Relaxed structures from a DFT study of the reaction Rh(cod)(Cp)* + O* → Rh(cyclo[CCHCHCHCH])(cod)* + OH* on Rh(111) precovered with 7.6 O per nm²

They can include metastable forms and reference structures, such as a clean host or a free molecule. Learned potentials proposed many of the starting structures, and made any amorphous part.

A slab (O12Rh100), relaxed in rev-vdW-DF2 with the first 50 atoms held:
112
Lattice="13.4753 0 0 -6.7377 11.67 0 0 0 27.5" pbc="T T F"
Rh 0 1.556 6
Rh 2.695 1.556 6
Rh 5.39 1.556 6
Rh 8.085 1.556 6
Rh 10.78 1.556 6
Rh -1.347 3.89 6
Rh 1.348 3.89 6
Rh 4.043 3.89 6
Rh 6.738 3.89 6
Rh 9.433 3.89 6
Rh -2.695 6.224 6
Rh 0 6.224 6
Rh 2.695 6.224 6
Rh 5.39 6.224 6
Rh 8.085 6.224 6
Rh -4.043 8.558 6
Rh -1.347 8.558 6
Rh 1.348 8.558 6
Rh 4.043 8.558 6
Rh 6.738 8.558 6
Rh -5.39 10.892 6
Rh -2.695 10.892 6
Rh 0 10.892 6
Rh 2.695 10.892 6
Rh 5.39 10.892 6
Rh 1.348 0.778 8.2
Rh 4.043 0.778 8.2
Rh 6.738 0.778 8.2
Rh 9.433 0.778 8.2
Rh 12.128 0.778 8.2
Rh 0 3.112 8.2
Rh 2.695 3.112 8.2
Rh 5.39 3.112 8.2
Rh 8.085 3.112 8.2
Rh 10.78 3.112 8.2
Rh -1.347 5.446 8.2
Rh 1.348 5.446 8.2
Rh 4.043 5.446 8.2
Rh 6.738 5.446 8.2
Rh 9.433 5.446 8.2
Rh -2.695 7.78 8.2
Rh 0 7.78 8.2
Rh 2.695 7.78 8.2
Rh 5.39 7.78 8.2
Rh 8.085 7.78 8.2
Rh -4.043 10.114 8.2
Rh -1.347 10.114 8.2
Rh 1.348 10.114 8.2
Rh 4.043 10.114 8.2
Rh 6.738 10.114 8.2
Rh 5.389 0.008 10.335
Rh 6.735 2.337 10.339
Rh 2.688 4.674 10.35
Rh 1.357 6.998 10.334
Rh 9.431 6.996 10.336
Rh 2.7 0 10.376
Rh 8.085 0.007 10.371
Rh 10.769 0.014 10.368
Rh -1.339 2.335 10.366
Rh 1.33 2.324 10.361
Rh 4.033 2.342 10.39
Rh 9.442 2.334 10.37
Rh -2.699 4.678 10.389
Rh 0.004 4.671 10.385
Rh 5.385 4.668 10.387
Rh 8.086 4.677 10.382
Rh -1.337 7.006 10.372
Rh 4.039 7.01 10.375
Rh 6.73 6.995 10.365
Rh -2.71 9.336 10.358
Rh 0 9.331 10.375
Rh 2.684 9.335 10.372
Rh 5.397 9.347 10.38
Rh 8.08 9.337 10.391
Rh 6.728 11.653 10.366
Rh 5.383 1.58 12.525
Rh 2.75 1.492 12.649
Rh 8.059 1.519 12.607
Rh 1.293 3.856 12.595
Rh 6.744 3.885 12.563
Rh -1.296 3.953 12.588
Rh -2.658 6.241 12.569
Rh 0.028 6.186 12.584
Rh 5.405 6.182 12.644
Rh 8.083 6.226 12.597
Rh 1.332 8.526 12.58
Rh -1.324 8.584 12.643
Rh 3.998 8.596 12.603
Rh -5.345 10.855 12.578
Rh -2.653 10.915 12.582
Rh 0.037 10.926 12.574
Rh 2.6 10.927 12.596
Rh 0.018 1.542 12.679
Rh 10.755 1.605 12.682
Rh 4.062 3.874 12.658
Rh 9.417 3.976 12.677
Rh 2.679 6.248 12.71
Rh -4.036 8.577 12.682
Rh 6.772 8.613 12.655
Rh 5.366 10.885 12.68
O 2.634 3.111 13.82
O 8 3.06 13.844
O 10.852 3.25 13.849
O 5.381 7.801 13.799
O 3.871 10.155 13.847
O 1.406 0.654 13.86
O 12.113 0.791 13.87
O 4.057 5.428 13.879
O 1.236 7.043 13.888
O -2.651 7.708 13.857
O 8.092 7.724 13.869
O -1.299 10.237 13.85
